Relaxed structures from a DFT study of N on As's site at the coherent twin boundary on (111) in InAs (F-43m)

They can include metastable forms and reference structures, such as a clean host or a free molecule. Learned potentials proposed many of the starting structures, and made any amorphous part.

A guest at one site (As119In120N), relaxed in r2SCAN:
240
Lattice="12.9594 -7.4821 0 0 14.9643 0 0 0 35.287" pbc="T T T"
In 8.64 0 0.003
In 4.32 7.483 0.003
As 6.482 -3.742 2.645
As 10.8 -3.74 2.643
As 0 0 2.644
As 4.32 0 2.643
As 2.16 3.742 2.643
As 6.478 3.74 2.645
As 10.799 3.741 2.643
As 0 7.484 2.645
As 8.64 7.482 2.643
As 2.161 11.223 2.643
As 8.64 0 2.654
As 4.32 7.483 2.654
In 8.642 -4.989 3.531
In 2.161 -1.247 3.527
In 6.477 -1.249 3.534
In 10.804 -1.248 3.534
In 0.001 2.495 3.527
In 4.318 2.493 3.531
In 8.64 2.499 3.534
In 2.157 6.234 3.534
In 6.484 6.233 3.534
In 10.8 6.235 3.527
In 0.001 9.979 3.531
In 4.321 9.981 3.534
As 8.644 -4.99 6.178
As 10.807 -1.252 6.183
As 2.159 -1.245 6.176
As 6.472 -1.25 6.183
As 0.001 2.492 6.176
As 4.317 2.492 6.178
As 8.642 2.503 6.183
As 2.154 6.23 6.183
As 6.489 6.232 6.183
As 10.802 6.237 6.176
As 0.001 9.981 6.178
As 4.319 9.986 6.183
In 10.805 -6.237 7.071
In 4.309 -2.486 7.092
In 8.639 -2.493 7.062
In 2.156 1.245 7.071
In 6.482 1.249 7.062
In 10.801 1.246 7.061
In 0.001 4.975 7.092
In 4.323 4.989 7.061
In 8.653 4.996 7.092
In 2.161 8.728 7.062
In 6.48 8.731 7.061
In 0.001 12.476 7.071
As 10.8 -6.235 9.73
As 8.634 -2.494 9.716
As 2.16 1.247 9.73
As 10.803 1.242 9.716
As 6.483 1.252 9.716
As 4.326 4.988 9.716
As 2.158 8.725 9.716
As 6.477 8.734 9.716
As 0 12.471 9.73
As 4.289 -2.476 9.756
As 0.001 4.952 9.756
As 8.672 5.007 9.756
In 8.636 -4.986 10.603
In 10.799 -1.253 10.597
In 6.475 -1.243 10.597
In 4.323 2.496 10.602
In 8.646 2.496 10.597
In 2.161 6.229 10.597
In 6.485 6.239 10.597
In 0 9.972 10.602
In 4.314 9.979 10.597
In 2.122 -1.225 10.664
In 0 2.45 10.664
In 10.838 6.257 10.664
As 8.649 -4.993 13.242
As 6.48 -1.246 13.241
As 10.799 -1.248 13.241
As 4.311 2.489 13.242
As 8.642 2.494 13.241
As 2.161 6.234 13.241
As 6.48 6.236 13.241
As 0.001 9.987 13.242
As 4.319 9.976 13.241
As 2.098 -1.211 13.331
As 0 2.422 13.331
As 10.862 6.272 13.331
In 6.487 -3.745 14.108
In 10.813 -3.74 14.121
In 4.314 -0.012 14.121
In 8.639 0 14.126
In 2.146 3.742 14.121
In 6.473 3.737 14.107
In 10.792 3.752 14.121
In 0 7.49 14.108
In 4.32 7.482 14.126
In 8.645 7.47 14.121
In 2.168 11.234 14.121
In 0 0 14.497
As 10.854 -3.838 16.758
As 6.494 -3.749 16.752
N 0 0 16.754
As 4.209 0.002 16.758
As 8.64 0.001 16.77
As 2.106 3.644 16.758
As 6.466 3.733 16.752
As 10.856 3.837 16.758
As 0 7.498 16.752
As 4.32 7.482 16.77
As 8.751 7.483 16.758
As 2.103 11.318 16.758
In 11.112 -6.416 17.502
In 1.847 1.066 17.502
In 0 12.831 17.502
In 4.323 -2.496 17.614
In 8.685 -2.536 17.624
In 6.42 1.228 17.624
In 10.813 1.308 17.624
In 4.274 4.945 17.624
In 0 4.992 17.614
In 8.635 4.986 17.614
In 6.539 8.71 17.624
In 2.146 8.789 17.624
As 10.857 -6.269 20.173
As 2.102 1.214 20.172
As 0 12.537 20.172
As 4.315 -2.491 20.264
As 8.654 -2.498 20.266
As 6.47 1.236 20.266
As 10.796 1.261 20.266
As 0 4.982 20.264
As 4.306 4.984 20.266
As 8.644 4.991 20.264
As 2.164 8.743 20.266
As 6.49 8.719 20.266
In 8.684 -5.014 21.081
In 6.48 -1.261 21.144
In 2.148 -1.241 21.147
In 10.81 -1.24 21.143
In 0 2.481 21.148
In 4.275 2.468 21.081
In 8.628 2.5 21.143
In 2.148 6.241 21.144
In 6.479 6.222 21.143
In 10.81 6.241 21.147
In 0 10.027 21.081
In 4.331 9.982 21.144
As 8.661 -5.001 23.744
As 4.298 2.481 23.744
As 0 10.001 23.744
As 6.482 -1.252 23.788
As 2.158 -1.247 23.79
As 10.801 -1.242 23.788
As 0 2.492 23.79
As 8.634 2.493 23.788
As 2.157 6.24 23.788
As 6.476 6.23 23.788
As 10.8 6.235 23.789
As 4.325 9.975 23.788
In 6.499 -3.753 24.656
In 10.798 -3.741 24.671
In -0.001 -0.001 24.68
In 4.319 -0.001 24.671
In 8.639 -0.001 24.675
In 2.16 3.741 24.671
In 6.459 3.729 24.656
In 10.799 3.74 24.671
In -0.001 7.505 24.656
In 4.319 7.482 24.675
In 8.638 7.482 24.671
In 2.159 11.222 24.671
As 6.487 -3.746 27.318
As 10.799 -3.741 27.329
As 0 0 27.336
As 4.321 0 27.329
As 8.639 0 27.331
As 2.161 3.742 27.329
As 6.472 3.737 27.318
As 10.799 3.74 27.329
As 0 7.491 27.318
As 4.32 7.482 27.331
As 8.638 7.482 27.329
As 2.16 11.222 27.329
In 8.641 -4.989 28.219
In 6.481 -1.252 28.209
In 2.162 -1.248 28.214
In 10.803 -1.244 28.209
In 0 2.496 28.214
In 4.319 2.493 28.219
In 8.635 2.496 28.209
In 2.157 6.238 28.209
In 6.479 6.231 28.209
In 10.798 6.234 28.214
In 0 9.978 28.219
In 4.325 9.978 28.209
As 8.639 -4.988 30.866
As 2.161 -1.248 30.862
As 6.479 -1.249 30.858
As 10.801 -1.246 30.858
As 0 2.495 30.862
As 4.32 2.494 30.866
As 8.638 2.495 30.858
As 2.158 6.236 30.859
As 6.479 6.233 30.858
As 10.798 6.234 30.862
As 0 9.976 30.866
As 4.321 9.977 30.858
In 10.8 -6.236 31.748
In 4.321 -2.495 31.748
In 8.64 -2.492 31.747
In 2.159 1.247 31.748
In 6.481 1.245 31.747
In 10.797 1.247 31.747
In 0 4.989 31.748
In 4.319 4.99 31.747
In 8.638 4.987 31.748
In 2.162 8.729 31.747
In 6.478 8.727 31.747
In 0 12.471 31.748
As 10.8 -6.235 34.397
As 4.321 -2.494 34.397
As 8.64 -2.492 34.397
As 2.16 1.247 34.396
As 6.481 1.246 34.397
As 10.798 1.246 34.397
As 0 4.989 34.397
As 4.32 4.99 34.397
As 8.639 4.988 34.397
As 2.162 8.728 34.397
As 6.478 8.728 34.397
As 0 12.47 34.396
In 6.481 -3.741 35.282
In 10.8 -3.74 35.281
In 0 0 35.283
In 4.321 0 35.281
In 2.16 3.742 35.281
In 6.479 3.741 35.282
In 10.8 3.741 35.281
In 0 7.484 35.282
In 8.64 7.482 35.281
In 2.161 11.223 35.281
